Relaxed point defects in InGa7Sb8 (F-43m)

Each is one defect in a periodic cell, named by the atoms that it adds and removes. Nearby atoms may have rearranged, and its site needn't be the most stable one. Unless it was free, the lattice is the bulk crystal's, which may come from another functional.

One interstitial P atom (Ga28In4PSb32), relaxed in r2SCAN+rVV10 with the lattice free:
65
Lattice="0.0419 0.0154 -12.3273 12.3273 0.0154 -0.0419 12.3537 -12.5113 -12.3537" pbc="T T T"
Sb 17.027 -10.959 -23.17
Sb 23.112 -10.885 -23.142
Ga 12.428 -9.418 -21.624
Ga 18.55 -9.397 -21.613
Sb 13.919 -11 -20.062
Sb 20.185 -10.879 -20.132
Sb 17.003 -7.826 -20.092
Ga 15.481 -9.418 -18.571
Ga 9.279 -9.193 -18.64
In 18.638 -12.479 -18.47
Ga 24.649 -12.486 -18.506
Sb 11.005 -10.532 -17.148
Sb 7.737 -7.779 -16.987
Sb 14.074 -7.815 -16.989
Sb 16.958 -10.9 -16.928
Sb 10.806 -4.663 -16.948
Ga 21.712 -11.694 -15.569
Ga 18.514 -9.315 -15.487
Ga 9.311 -6.257 -15.454
Ga 15.542 -6.259 -15.475
Ga 12.497 -9.193 -15.421
Ga 12.511 -3.284 -15.43
Ga 6.113 -3.24 -15.321
Sb 13.947 -10.894 -14
Sb 16.925 -7.894 -13.954
Sb 19.999 -10.824 -13.856
Sb 10.845 -7.779 -13.879
Sb 14.019 -4.785 -13.885
Sb 7.774 -4.728 -13.917
Sb 10.839 -1.948 -13.851
Sb 4.641 -1.566 -13.866
In 24.613 -12.479 -12.495
Ga 15.428 -9.412 -12.365
Ga 15.433 -3.112 -12.358
Ga 6.208 -0.028 -12.35
Ga 9.303 -9.33 -12.329
In 18.483 -6.275 -12.34
Ga 12.396 -6.25 -12.342
Ga 9.178 -3.24 -12.256
Sb 20.096 -7.894 -10.782
Sb 13.908 -7.841 -10.818
Sb 10.852 -4.692 -10.804
Sb 16.91 -4.619 -10.768
Sb 7.724 -1.566 -10.784
Sb 13.906 -1.581 -10.82
Ga 9.291 -6.274 -9.357
Ga 15.432 -6.255 -9.289
Ga 12.346 -3.077 -9.267
Ga 3.126 -0.008 -9.269
Ga 9.294 0 -9.28
Ga 6.174 -3.127 -9.248
Sb 10.805 -7.83 -7.889
Sb 7.701 -4.8 -7.835
Sb 13.959 -4.605 -7.816
Sb 4.636 -1.597 -7.722
Sb 10.777 -1.563 -7.702
Ga 18.485 -6.25 -6.253
Ga 9.245 -3.299 -6.326
In 12.377 -6.253 -6.234
Ga 3.082 -3.093 -6.161
Sb 16.947 -4.692 -4.709
Sb 7.666 -1.964 -4.654
Sb 13.845 -1.563 -4.634
P 9.929 -1.297 -3.786
Ga 3.095 -0.015 -3.109
